Relaxed structures from a DFT study of these cases:
- bis(cyclopentadienyl)dimethylhafnium adsorbed on wurtzite CoO(0001) with 5.7 bridging OH per nm² (a model of cobalt's native oxide)
- the reaction O-H* + HfCp2Me2 → O-Hf(C5H5)2Me* + CH4 (HfCp2Me2 = bis(cyclopentadienyl)dimethylhafnium) on wurtzite CoO(0001) with 5.7 bridging OH per nm² (a model of cobalt's native oxide)
- the reaction HfCp2Me2 → Hf(C5H5)2Me* + Me* (HfCp2Me2 = bis(cyclopentadienyl)dimethylhafnium) on wurtzite CoO(0001) with 5.7 bridging OH per nm² (a model of cobalt's native oxide)
- the reaction O-H* + HfCp2Me2 → O-Hf(C5H5)Me2* + CpH (HfCp2Me2 = bis(cyclopentadienyl)dimethylhafnium) on wurtzite CoO(0001) with 5.7 bridging OH per nm² (a model of cobalt's native oxide)

They can include metastable forms and reference structures, such as a clean host or a free molecule. Learned potentials proposed many of the starting structures, and made any amorphous part.

A slab (C12Co48H32HfO56), relaxed in r2SCAN+rVV10 with the first 40 atoms held:
149
Lattice="12.7368 0 0 -6.3684 11.0304 0 0 0 30" pbc="T T F"
H 1.754 0.906 6.001
H 8.122 0.905 6.001
H 0.161 3.662 6
H 6.529 3.664 6.001
H -1.429 6.42 6.001
H 4.937 6.42 6.001
H -3.023 9.176 6.001
H 3.343 9.178 6.001
O 1.616 0.842 6.953
O 7.983 0.842 6.953
O 4.662 0.851 7.036
O 11.029 0.853 7.035
O 0.023 3.598 6.952
O 3.07 3.609 7.035
O 6.391 3.6 6.953
O 9.437 3.61 7.036
O -1.568 6.356 6.953
O 1.477 6.366 7.036
O 4.799 6.357 6.953
O 7.845 6.368 7.035
O -3.161 9.113 6.953
O -0.115 9.124 7.035
O 3.206 9.114 6.953
O 6.253 9.126 7.036
Co -0.131 1.685 7.573
Co 6.238 1.686 7.574
Co -1.722 4.443 7.574
Co 4.645 4.444 7.574
Co -3.314 7.199 7.574
Co 3.053 7.201 7.574
Co -4.906 9.958 7.574
Co 1.46 9.959 7.574
Co 3.228 1.888 7.74
Co 9.595 1.89 7.74
Co 1.635 4.645 7.739
Co 8.002 4.647 7.74
Co 0.044 7.403 7.741
Co 6.411 7.405 7.74
Co -1.55 10.16 7.74
Co 4.818 10.162 7.739
O 6.361 1.766 9.521
O -0.075 1.912 9.502
O 4.771 4.523 9.516
O -1.692 4.654 9.517
O 3.161 7.31 9.511
O -3.276 7.397 9.513
O 1.559 10.125 9.54
O -4.86 10.164 9.51
O 3.226 1.801 9.685
O 9.529 1.912 9.718
O 1.654 4.559 9.701
O 7.93 4.663 9.704
O 0.061 7.319 9.705
O 6.353 7.421 9.698
O -1.545 10.024 9.686
O 4.759 10.175 9.694
Co 1.517 0.981 10.122
Co -0.076 3.758 10.119
Co 4.759 6.375 10.118
Co -1.666 6.505 10.131
Co -3.27 9.241 10.144
Co 3.146 9.161 10.123
Co 6.358 3.598 10.183
Co 4.813 0.85 10.323
Co 7.936 0.912 10.278
Co 11.136 1.001 10.349
Co 3.242 3.63 10.384
Co 9.515 3.765 10.399
Co 1.649 6.396 10.387
Co 7.935 6.508 10.392
Co 0.058 9.158 10.394
Co 6.351 9.269 10.376
O 1.429 1.059 12.034
O -0.17 3.842 12.037
O 4.826 6.168 12.02
O -1.74 6.621 12.047
O 3.199 8.957 12.03
O 6.472 3.369 12.083
O -3.37 9.332 12.058
O 8.046 0.862 12.236
O 4.809 0.717 12.268
O 11.142 1.027 12.334
O 3.299 3.515 12.375
O 9.466 3.864 12.409
O 1.706 6.291 12.382
O 7.894 6.58 12.387
O 0.15 9.088 12.398
O 6.312 9.315 12.369
Co -0.019 2.058 12.799
Co 1.585 4.386 12.838
Co 4.966 4.407 12.827
Co -1.626 4.845 12.824
Co 3.369 7.202 12.827
Co 6.168 7.401 12.844
Co 4.602 10.149 12.814
Co 3.168 1.608 12.864
Co 9.486 1.971 12.903
Co 7.736 4.665 12.874
Co -0.004 7.181 12.871
Co -3.232 7.566 12.855
Co -1.619 9.891 12.856
Co 1.792 10.04 12.873
Co -4.826 10.326 12.854
Co 6.4 1.635 13.014
O 2.502 0.348 14.249
O 0.932 3.096 14.206
O 6.286 4.854 14.225
O -0.621 5.858 14.235
O 4.742 7.514 14.238
O -2.229 8.596 14.234
O 3.236 10.27 14.249
H 9.606 0.066 14.747
H 6.116 5.665 14.721
H 11.009 1.833 14.786
H 1.501 2.606 14.812
H 0.004 5.337 14.753
H -1.652 8.114 14.837
H 4.601 8.294 14.787
O 10.073 2.073 14.903
H 9.441 4.962 14.945
H -3.274 10.913 14.85
C 6.147 1.504 14.987
H 5.979 0.469 15.32
H 5.264 2.089 15.281
H 6.993 1.9 15.558
C 9.315 4.819 16.009
H 7.228 4.06 16.162
H 1.834 10.939 16.293
H -0.241 3.379 16.397
C 8.154 4.322 16.655
H -1.436 5.409 16.794
H 4.43 10.53 16.827
Hf 9.869 2.555 16.918
H -0.16 1.716 16.986
C -2.432 5.044 16.984
C 8.748 0.298 17.14
C -0.641 2.688 17.146
C 10.112 0.08 17.427
C 8.429 4.273 18.042
C 8.218 1.146 18.137
H -0.315 3.048 18.127
H 7.198 1.496 18.181
C 9.76 4.696 18.245
C 10.425 0.775 18.619
H 7.743 3.948 18.808
H 11.392 0.811 19.095
C 9.257 1.429 19.062
H -2.46 4.748 19.192
H 9.172 2.046 19.944

A slab (C12Co48H32HfO56), relaxed in r2SCAN+rVV10 with the first 40 atoms held:
149
Lattice="12.7368 0 0 -6.3684 11.0304 0 0 0 30" pbc="T T F"
H 1.754 0.906 6.001
H 8.122 0.905 6.001
H 0.161 3.662 6
H 6.529 3.664 6.001
H -1.429 6.42 6.001
H 4.937 6.42 6.001
H -3.023 9.176 6.001
H 3.343 9.178 6.001
O 1.616 0.842 6.953
O 7.983 0.842 6.953
O 4.662 0.851 7.036
O 11.029 0.853 7.035
O 0.023 3.598 6.952
O 3.07 3.609 7.035
O 6.391 3.6 6.953
O 9.437 3.61 7.036
O -1.568 6.356 6.953
O 1.477 6.366 7.036
O 4.799 6.357 6.953
O 7.845 6.368 7.035
O -3.161 9.113 6.953
O -0.115 9.124 7.035
O 3.206 9.114 6.953
O 6.253 9.126 7.036
Co -0.131 1.685 7.573
Co 6.238 1.686 7.574
Co -1.722 4.443 7.574
Co 4.645 4.444 7.574
Co -3.314 7.199 7.574
Co 3.053 7.201 7.574
Co -4.906 9.958 7.574
Co 1.46 9.959 7.574
Co 3.228 1.888 7.74
Co 9.595 1.89 7.74
Co 1.635 4.645 7.739
Co 8.002 4.647 7.74
Co 0.044 7.403 7.741
Co 6.411 7.405 7.74
Co -1.55 10.16 7.74
Co 4.818 10.162 7.739
O 6.354 1.77 9.516
O -0.083 1.901 9.514
O 4.755 4.539 9.513
O -1.669 4.657 9.51
O 3.165 7.302 9.515
O -3.267 7.42 9.51
O 1.571 10.056 9.516
O -4.862 10.176 9.513
O 3.248 1.791 9.705
O 9.537 1.916 9.704
O 1.657 4.55 9.703
O 7.949 4.678 9.697
O 0.066 7.31 9.701
O 6.347 7.44 9.699
O -1.526 10.067 9.702
O 4.762 10.195 9.702
Co 1.519 0.992 10.139
Co 6.359 3.622 10.117
Co -0.07 3.747 10.139
Co 4.763 6.385 10.138
Co -1.662 6.506 10.125
Co 3.171 9.148 10.144
Co -3.256 9.269 10.13
Co 7.953 0.863 10.16
Co 4.834 0.87 10.403
Co 11.127 1.012 10.393
Co 3.242 3.628 10.395
Co 9.538 3.768 10.381
Co 1.651 6.389 10.389
Co 7.937 6.529 10.372
Co 0.057 9.147 10.398
Co 6.348 9.287 10.391
O 6.447 3.434 12.019
O 4.847 6.181 12.041
O -1.749 6.609 12.037
O 3.253 8.956 12.047
O -3.339 9.374 12.044
O 8.048 0.664 12.068
O 1.431 1.093 12.058
O -0.157 3.856 12.055
O 4.904 0.777 12.399
O 11.091 1.08 12.394
O 3.316 3.533 12.395
O 9.501 3.848 12.373
O 1.721 6.295 12.387
O 7.877 6.591 12.365
O 0.132 9.043 12.391
O 6.309 9.349 12.39
Co 6.573 1.695 12.845
Co 7.779 4.678 12.838
Co -1.629 4.842 12.845
Co -3.246 7.575 12.804
Co -4.814 10.343 12.844
Co 3.177 1.632 12.867
Co 9.379 1.929 12.86
Co -0.035 2.082 12.853
Co 1.591 4.399 12.868
Co 4.983 4.436 12.852
Co -0.006 7.153 12.866
Co 3.381 7.206 12.851
Co 6.171 7.433 12.866
Co -1.598 9.888 12.897
Co 1.783 9.949 12.91
Co 4.594 10.193 12.868
O 7.958 2.116 14.233
O 0.949 3.123 14.243
O -0.652 5.878 14.245
O -2.28 8.549 14.219
O 2.532 0.348 14.251
O 6.373 4.735 14.252
O 4.755 7.512 14.257
O 3.201 10.245 14.284
H 7.811 2.939 14.717
H 1.544 2.651 14.836
H -0.067 5.379 14.826
H 6.233 5.479 14.849
H -1.687 8.031 14.776
H 4.61 8.276 14.827
H -3.238 10.895 14.832
H -0.966 10.724 14.863
H 3.088 10.978 14.899
H 4.904 2.117 15.162
H 6.987 0.327 15.325
H 0.252 9.617 15.534
C -0.154 10.631 15.601
C 4.84 2.199 16.238
H -3.047 9.123 16.406
H 2.762 1.527 16.673
H 6.885 2.869 16.787
C 3.715 1.883 17.036
C 5.885 2.604 17.093
H -0.708 8.054 17.142
C -2.566 9.266 17.364
Hf 5.408 0.163 17.63
C -1.326 8.697 17.75
H 8.022 1.03 18.275
C 4.068 2.117 18.391
C 5.409 2.559 18.422
C -3.042 10.038 18.443
H 1.557 10.305 18.463
H -3.962 10.602 18.459
C 7.398 0.216 18.656
C -1.035 9.127 19.061
H 3.425 1.98 19.247
H 5.981 2.795 19.306
C -2.088 9.974 19.486
H -0.157 8.875 19.632
H 7.35 0.33 19.745
H -2.154 10.471 20.442

A slab (C12Co48H32HfO56), relaxed in r2SCAN+rVV10 with the first 40 atoms held:
149
Lattice="12.7368 0 0 -6.3684 11.0304 0 0 0 30" pbc="T T F"
H 1.754 0.906 6.001
H 8.122 0.905 6.001
H 0.161 3.662 6
H 6.529 3.664 6.001
H -1.429 6.42 6.001
H 4.937 6.42 6.001
H -3.023 9.176 6.001
H 3.343 9.178 6.001
O 1.616 0.842 6.953
O 7.983 0.842 6.953
O 4.662 0.851 7.036
O 11.029 0.853 7.035
O 0.023 3.598 6.952
O 3.07 3.609 7.035
O 6.391 3.6 6.953
O 9.437 3.61 7.036
O -1.568 6.356 6.953
O 1.477 6.366 7.036
O 4.799 6.357 6.953
O 7.845 6.368 7.035
O -3.161 9.113 6.953
O -0.115 9.124 7.035
O 3.206 9.114 6.953
O 6.253 9.126 7.036
Co -0.131 1.685 7.573
Co 6.238 1.686 7.574
Co -1.722 4.443 7.574
Co 4.645 4.444 7.574
Co -3.314 7.199 7.574
Co 3.053 7.201 7.574
Co -4.906 9.958 7.574
Co 1.46 9.959 7.574
Co 3.228 1.888 7.74
Co 9.595 1.89 7.74
Co 1.635 4.645 7.739
Co 8.002 4.647 7.74
Co 0.044 7.403 7.741
Co 6.411 7.405 7.74
Co -1.55 10.16 7.74
Co 4.818 10.162 7.739
O 6.329 1.786 9.511
O -0.098 1.913 9.53
O 4.763 4.531 9.51
O -1.604 4.609 9.545
O 3.182 7.294 9.502
O -3.26 7.397 9.512
O 1.576 10.05 9.509
O -4.872 10.171 9.518
O 3.224 1.779 9.696
O 9.517 1.926 9.693
O 1.627 4.539 9.709
O 7.978 4.672 9.705
O 0.034 7.314 9.69
O 6.362 7.427 9.704
O -1.543 10.072 9.697
O 4.763 10.182 9.697
Co 7.931 0.87 10.114
Co 1.494 0.991 10.143
Co 6.374 3.634 10.126
Co 4.773 6.373 10.142
Co -1.664 6.471 10.138
Co 3.174 9.132 10.131
Co -3.262 9.248 10.107
Co -0.037 3.712 10.312
Co 1.641 6.394 10.346
Co 4.815 0.877 10.388
Co 11.102 1.004 10.359
Co 3.229 3.625 10.369
Co 9.566 3.767 10.402
Co 7.947 6.517 10.397
Co 0.047 9.15 10.367
Co 6.34 9.27 10.393
O 7.999 0.659 12.013
O 6.501 3.424 12.023
O 4.839 6.159 12.04
O 3.255 8.932 12.034
O -3.346 9.346 12.025
O 1.421 1.112 12.069
O -1.788 6.558 12.055
O 11.006 1.05 12.343
O 3.35 3.503 12.336
O 0.012 3.766 12.283
O 1.678 6.385 12.301
O 4.883 0.779 12.39
O 9.553 3.833 12.408
O 7.892 6.582 12.395
O 0.094 9.077 12.358
O 6.28 9.329 12.4
Co 6.547 1.678 12.844
Co 9.32 1.91 12.814
Co 5.003 4.404 12.847
Co -0.035 7.184 12.823
Co -3.233 7.578 12.846
Co 1.769 9.942 12.818
Co -4.829 10.323 12.751
Co 3.167 1.653 12.853
Co -0.103 1.967 12.928
Co 7.818 4.664 12.874
Co -1.539 4.81 12.877
Co 3.355 7.182 12.852
Co 6.163 7.396 12.871
Co -1.619 9.913 12.856
Co 4.552 10.174 12.862
Co 1.754 4.52 13.032
O 2.514 0.307 14.221
O -0.584 5.919 14.234
O -2.268 8.638 14.24
O 3.109 10.303 14.246
O 7.929 1.954 14.253
O 6.386 4.705 14.252
O 4.743 7.437 14.255
H 9.303 0.103 14.706
H 0.174 5.508 14.675
H 1.129 1.022 14.763
H 7.792 2.718 14.825
H -1.676 8.147 14.821
H -3.265 10.829 14.791
O 0.248 1.487 14.863
H 6.239 5.443 14.854
H 4.645 8.129 14.917
H 10.357 2.908 14.956
C 2.254 4.515 14.975
H 3.248 4.984 15.049
H 6.37 9.644 15.03
H 2.367 3.476 15.305
H 1.645 5.018 15.737
C 10.558 2.823 16.016
C 6.253 9.837 16.089
H -0.596 4.346 16.328
H 4.041 9.833 16.351
H 9.167 1.203 16.655
C -1.242 3.587 16.74
Hf -0.391 1.215 16.771
C 5.023 9.957 16.784
H -4.384 10.089 16.764
C 9.946 1.908 16.904
C -5.437 10.083 16.996
H 2.326 1.517 17.414
H 1.57 3.111 17.49
C 1.438 2.059 17.759
C -1.284 3.163 18.088
C 5.328 10.238 18.142
C 10.497 2.13 18.192
C 6.727 10.331 18.268
H 1.439 2 18.852
H -0.679 3.553 18.891
H 4.609 10.359 18.936
H 10.223 1.611 19.097
H -5.464 10.558 19.171

A slab (C12Co48H32HfO56), relaxed in r2SCAN+rVV10 with the first 40 atoms held:
149
Lattice="12.7368 0 0 -6.3684 11.0304 0 0 0 30" pbc="T T F"
H 1.754 0.906 6.001
H 8.122 0.905 6.001
H 0.161 3.662 6
H 6.529 3.664 6.001
H -1.429 6.42 6.001
H 4.937 6.42 6.001
H -3.023 9.176 6.001
H 3.343 9.178 6.001
O 1.616 0.842 6.953
O 7.983 0.842 6.953
O 4.662 0.851 7.036
O 11.029 0.853 7.035
O 0.023 3.598 6.952
O 3.07 3.609 7.035
O 6.391 3.6 6.953
O 9.437 3.61 7.036
O -1.568 6.356 6.953
O 1.477 6.366 7.036
O 4.799 6.357 6.953
O 7.845 6.368 7.035
O -3.161 9.113 6.953
O -0.115 9.124 7.035
O 3.206 9.114 6.953
O 6.253 9.126 7.036
Co -0.131 1.685 7.573
Co 6.238 1.686 7.574
Co -1.722 4.443 7.574
Co 4.645 4.444 7.574
Co -3.314 7.199 7.574
Co 3.053 7.201 7.574
Co -4.906 9.958 7.574
Co 1.46 9.959 7.574
Co 3.228 1.888 7.74
Co 9.595 1.89 7.74
Co 1.635 4.645 7.739
Co 8.002 4.647 7.74
Co 0.044 7.403 7.741
Co 6.411 7.405 7.74
Co -1.55 10.16 7.74
Co 4.818 10.162 7.739
O 6.353 1.766 9.513
O -0.077 1.894 9.513
O 4.758 4.524 9.517
O -1.666 4.65 9.512
O 3.173 7.28 9.515
O -3.268 7.409 9.513
O 1.574 10.042 9.511
O -4.856 10.168 9.513
O 3.248 1.791 9.705
O 9.543 1.914 9.701
O 1.662 4.544 9.702
O 7.956 4.675 9.701
O 0.066 7.302 9.703
O 6.354 7.429 9.704
O -1.528 10.063 9.704
O 4.773 10.191 9.699
Co 7.957 0.857 10.13
Co 1.524 0.983 10.142
Co 6.369 3.616 10.12
Co -0.064 3.74 10.14
Co 4.774 6.366 10.146
Co -1.663 6.499 10.129
Co 3.184 9.134 10.11
Co -3.255 9.256 10.134
Co 4.832 0.87 10.399
Co 11.132 1.007 10.391
Co 3.24 3.623 10.41
Co 9.543 3.762 10.388
Co 1.65 6.377 10.396
Co 7.942 6.522 10.394
Co 0.056 9.139 10.393
Co 6.356 9.277 10.392
O 8.049 0.651 12.032
O 6.471 3.41 12.02
O -1.757 6.603 12.042
O 3.271 8.955 12.013
O -3.343 9.359 12.049
O 1.437 1.087 12.057
O -0.145 3.85 12.052
O 4.871 6.165 12.055
O 4.902 0.78 12.397
O 11.087 1.067 12.389
O 3.316 3.534 12.408
O 9.509 3.818 12.384
O 1.719 6.299 12.393
O 7.903 6.578 12.395
O 0.126 9.049 12.391
O 6.315 9.343 12.388
Co 6.579 1.665 12.846
Co -0.039 2.069 12.848
Co 5.003 4.406 12.846
Co -1.624 4.827 12.841
Co 3.39 7.207 12.806
Co -3.225 7.584 12.845
Co 1.798 9.937 12.845
Co -4.813 10.341 12.849
Co 3.169 1.639 12.899
Co 9.371 1.904 12.861
Co 1.586 4.399 12.922
Co 7.797 4.656 12.856
Co -0.015 7.148 12.864
Co 6.194 7.424 12.877
Co -1.604 9.91 12.872
Co 4.596 10.182 12.859
O 2.55 0.322 14.243
O 0.913 3.096 14.239
O -0.669 5.874 14.236
O 4.745 7.576 14.227
O -2.236 8.613 14.237
O 7.956 1.959 14.255
O 6.403 4.66 14.258
O 3.172 10.237 14.269
H 7.809 2.725 14.822
H -0.083 5.401 14.839
H -1.656 8.105 14.815
H 4.609 8.361 14.77
H -3.241 10.852 14.83
H 3.026 11.013 14.825
H 1.463 2.687 14.916
H 6.346 5.326 14.954
H 4.062 5.357 14.968
H 1.894 6.882 15.308
C 3.239 5.137 15.631
C 2.112 5.965 15.839
H 2.888 8.923 16.386
C 3.162 4.058 16.54
H 5.859 6.606 16.455
H 3.904 3.281 16.657
C 1.338 5.392 16.883
H 5.899 4.956 17.113
C 1.988 4.211 17.306
H 0.408 5.779 17.273
C 5.634 5.995 17.338
C 3.053 8.614 17.41
H 5.259 8.813 17.637
Hf 3.47 6.201 17.899
H 1.658 3.556 18.097
H 6.29 6.344 18.143
H 0.999 8.151 18.143
C 4.301 8.576 18.074
C 2.058 8.213 18.339
C 4.081 8.139 19.398
H 3.907 3.965 19.547
C 2.695 7.921 19.565
C 3.539 4.973 19.769
H 4.842 7.969 20.144
H 2.569 4.852 20.264
H 4.215 5.419 20.505
H 2.215 7.567 20.464

A slab (C12Co48H32HfO56), relaxed in r2SCAN+rVV10 with the first 40 atoms held:
149
Lattice="12.7368 0 0 -6.3684 11.0304 0 0 0 30" pbc="T T F"
H 1.754 0.906 6.001
H 8.122 0.905 6.001
H 0.161 3.662 6
H 6.529 3.664 6.001
H -1.429 6.42 6.001
H 4.937 6.42 6.001
H -3.023 9.176 6.001
H 3.343 9.178 6.001
O 1.616 0.842 6.953
O 7.983 0.842 6.953
O 4.662 0.851 7.036
O 11.029 0.853 7.035
O 0.023 3.598 6.952
O 3.07 3.609 7.035
O 6.391 3.6 6.953
O 9.437 3.61 7.036
O -1.568 6.356 6.953
O 1.477 6.366 7.036
O 4.799 6.357 6.953
O 7.845 6.368 7.035
O -3.161 9.113 6.953
O -0.115 9.124 7.035
O 3.206 9.114 6.953
O 6.253 9.126 7.036
Co -0.131 1.685 7.573
Co 6.238 1.686 7.574
Co -1.722 4.443 7.574
Co 4.645 4.444 7.574
Co -3.314 7.199 7.574
Co 3.053 7.201 7.574
Co -4.906 9.958 7.574
Co 1.46 9.959 7.574
Co 3.228 1.888 7.74
Co 9.595 1.89 7.74
Co 1.635 4.645 7.739
Co 8.002 4.647 7.74
Co 0.044 7.403 7.741
Co 6.411 7.405 7.74
Co -1.55 10.16 7.74
Co 4.818 10.162 7.739
O 6.349 1.778 9.514
O -0.084 1.899 9.512
O 4.754 4.535 9.514
O -1.672 4.658 9.513
O 3.167 7.295 9.513
O -3.268 7.416 9.514
O 1.571 10.046 9.514
O -4.857 10.174 9.513
O 3.253 1.794 9.701
O 9.545 1.922 9.701
O 1.651 4.549 9.703
O 7.954 4.681 9.701
O 0.067 7.312 9.704
O 6.356 7.437 9.702
O -1.534 10.065 9.704
O 4.767 10.193 9.702
Co 7.956 0.866 10.119
Co 1.524 0.993 10.129
Co 6.362 3.629 10.123
Co -0.074 3.743 10.142
Co 4.768 6.383 10.131
Co -1.663 6.507 10.129
Co 3.178 9.142 10.132
Co -3.259 9.262 10.145
Co 4.831 0.87 10.399
Co 11.129 1.01 10.395
Co 3.236 3.628 10.397
Co 9.539 3.769 10.392
Co 1.651 6.386 10.393
Co 7.942 6.527 10.392
Co 0.051 9.147 10.4
Co 6.354 9.285 10.392
O 8.068 0.662 12.021
O 1.44 1.093 12.04
O 6.459 3.43 12.026
O 4.862 6.188 12.034
O -1.746 6.603 12.044
O 3.265 8.937 12.036
O -0.156 3.85 12.059
O -3.349 9.363 12.062
O 4.905 0.776 12.393
O 11.099 1.07 12.395
O 3.319 3.536 12.393
O 9.501 3.831 12.393
O 1.721 6.293 12.391
O 7.898 6.586 12.391
O 0.124 9.06 12.4
O 6.309 9.344 12.39
Co 6.589 1.674 12.804
Co 4.983 4.441 12.834
Co -1.626 4.834 12.85
Co -3.224 7.579 12.84
Co 1.796 9.951 12.845
Co 3.177 1.636 12.899
Co 9.386 1.913 12.86
Co -0.025 2.072 12.852
Co 1.592 4.392 12.877
Co 7.786 4.672 12.866
Co -0.006 7.157 12.868
Co 3.387 7.192 12.853
Co 6.186 7.43 12.875
Co -1.617 9.912 12.903
Co 4.593 10.181 12.865
Co -4.822 10.349 12.852
O 2.487 0.366 14.237
O 7.962 1.962 14.248
O 0.959 3.104 14.246
O -0.643 5.872 14.243
O -2.222 8.572 14.236
O 6.36 4.726 14.251
O 4.759 7.503 14.258
O 3.171 10.259 14.261
H 9.424 0.005 14.82
H 1.544 2.605 14.829
H 7.824 2.721 14.828
H -0.06 5.378 14.83
H -1.635 8.043 14.789
H 4.621 8.258 14.841
H 6.241 5.455 14.871
H -3.323 11.004 14.918
H 6.119 0.248 15.106
H 5.405 2.84 15.234
C 5.365 0.665 15.757
C 4.98 2.026 15.808
H 1.491 10.275 16.403
H 7.537 3.735 16.714
C -1.749 10.99 16.739
C 4.007 2.16 16.825
H 9.177 1.531 16.873
H -1.692 9.93 16.937
H 3.554 3.087 17.144
C 3.78 0.889 17.395
C 1.562 10.783 17.354
H 6.036 4.249 17.464
C 8.641 0.945 17.605
C 6.891 3.575 17.585
Hf 6.197 1.472 17.943
H 3.104 0.671 18.207
H 7.461 3.914 18.457
C 0.958 10.37 18.568
H 0.347 9.491 18.708
C 8.493 1.262 18.976
H 8.902 2.129 19.471
C 7.689 0.268 19.572
H 4.369 2.604 19.766
C 5.192 1.893 19.898
H 4.772 1.01 20.392
H 7.383 0.234 20.606
H 5.905 2.338 20.6

A slab (C12Co48H32HfO56), relaxed in r2SCAN+rVV10 with the first 40 atoms held:
149
Lattice="12.7368 0 0 -6.3684 11.0304 0 0 0 30" pbc="T T F"
H 1.754 0.906 6.001
H 8.122 0.905 6.001
H 0.161 3.662 6
H 6.529 3.664 6.001
H -1.429 6.42 6.001
H 4.937 6.42 6.001
H -3.023 9.176 6.001
H 3.343 9.178 6.001
O 1.616 0.842 6.953
O 7.983 0.842 6.953
O 4.662 0.851 7.036
O 11.029 0.853 7.035
O 0.023 3.598 6.952
O 3.07 3.609 7.035
O 6.391 3.6 6.953
O 9.437 3.61 7.036
O -1.568 6.356 6.953
O 1.477 6.366 7.036
O 4.799 6.357 6.953
O 7.845 6.368 7.035
O -3.161 9.113 6.953
O -0.115 9.124 7.035
O 3.206 9.114 6.953
O 6.253 9.126 7.036
Co -0.131 1.685 7.573
Co 6.238 1.686 7.574
Co -1.722 4.443 7.574
Co 4.645 4.444 7.574
Co -3.314 7.199 7.574
Co 3.053 7.201 7.574
Co -4.906 9.958 7.574
Co 1.46 9.959 7.574
Co 3.228 1.888 7.74
Co 9.595 1.89 7.74
Co 1.635 4.645 7.739
Co 8.002 4.647 7.74
Co 0.044 7.403 7.741
Co 6.411 7.405 7.74
Co -1.55 10.16 7.74
Co 4.818 10.162 7.739
O 6.311 1.835 9.514
O -0.111 1.901 9.534
O -1.599 4.601 9.54
O 4.732 4.575 9.516
O 3.151 7.333 9.506
O -3.263 7.386 9.507
O 1.549 10.099 9.512
O -4.873 10.166 9.511
O 3.211 1.798 9.699
O 9.541 1.893 9.694
O 1.605 4.551 9.714
O 7.999 4.642 9.701
O 0.025 7.329 9.69
O 6.382 7.393 9.7
O -1.555 10.09 9.695
O 4.785 10.156 9.692
Co 7.917 0.921 10.116
Co 1.485 0.981 10.128
Co 6.357 3.689 10.119
Co 4.754 6.425 10.139
Co -1.668 6.46 10.123
Co -3.268 9.236 10.09
Co 3.159 9.183 10.113
Co -0.048 3.693 10.325
Co 1.624 6.407 10.347
Co 4.806 0.896 10.374
Co 11.111 0.962 10.398
Co 3.208 3.644 10.367
Co 9.585 3.732 10.413
Co 7.961 6.479 10.416
Co 0.032 9.167 10.358
Co 6.355 9.232 10.401
O 7.907 0.819 12.035
O 6.387 3.596 12.035
O -1.79 6.535 12.039
O 3.151 9.087 12.024
O -3.347 9.318 12.004
O 1.416 1.075 12.057
O 4.738 6.325 12.054
O -0.002 3.717 12.304
O 1.632 6.386 12.312
O 4.864 0.789 12.381
O 11.038 0.923 12.366
O 3.29 3.516 12.351
O 9.6 3.736 12.387
O 7.939 6.475 12.387
O 0.054 9.08 12.353
O 6.327 9.217 12.371
Co 1.662 10.072 12.741
Co -4.851 10.27 12.73
Co 3.141 1.642 12.817
Co 6.444 1.833 12.772
Co 4.879 4.551 12.767
Co -0.079 7.183 12.828
Co 3.248 7.328 12.771
Co -3.249 7.544 12.823
Co -1.653 9.913 12.842
Co -0.117 1.895 12.922
Co -1.56 4.776 12.852
Co 9.369 1.818 12.963
Co 1.702 4.523 13.043
Co 7.854 4.572 13.034
Co 6.21 7.303 13.034
Co 4.599 10.048 13.043
O 7.798 2.668 14.081
O 6.198 5.393 14.101
O 4.585 8.152 14.097
O 2.944 10.851 14.112
O 2.538 0.254 14.177
O -0.661 5.93 14.246
O -2.304 8.632 14.234
H 1.196 0.97 14.735
H 0.075 5.54 14.736
H -3.24 10.74 14.713
H -1.705 8.128 14.797
O 0.311 1.417 14.883
H 7.765 2.607 15.038
C 2.058 4.598 15.042
H 2.801 10.639 15.038
H 6.078 5.336 15.052
H 4.529 8.144 15.057
H 3.013 4.096 15.254
H 9.898 1.666 15.372
H -1.328 3.89 15.357
H 2.157 5.624 15.426
H 1.305 4.09 15.659
H 4.595 10.282 16.083
H 2.909 1.864 16.168
C 10.321 2.156 16.238
C -1.602 3.307 16.226
H 6.192 9.623 16.453
H -4.087 10.348 16.765
C 5.416 10.311 16.808
Hf -0.124 1.381 16.853
C 2.381 1.526 17.047
C 2.046 0.191 17.355
C -1.169 3.55 17.549
C 10.226 1.695 17.574
H 5.036 9.917 17.756
H 9.68 0.827 17.909
H -0.53 4.361 17.865
C 1.829 2.36 18.047
H 1.915 3.435 18.081
C 10.992 2.558 18.385
C 1.308 0.192 18.564
C 1.182 1.528 18.997
H -5.465 10.353 19.056
H 11.114 2.479 19.454
H 0.679 1.86 19.891
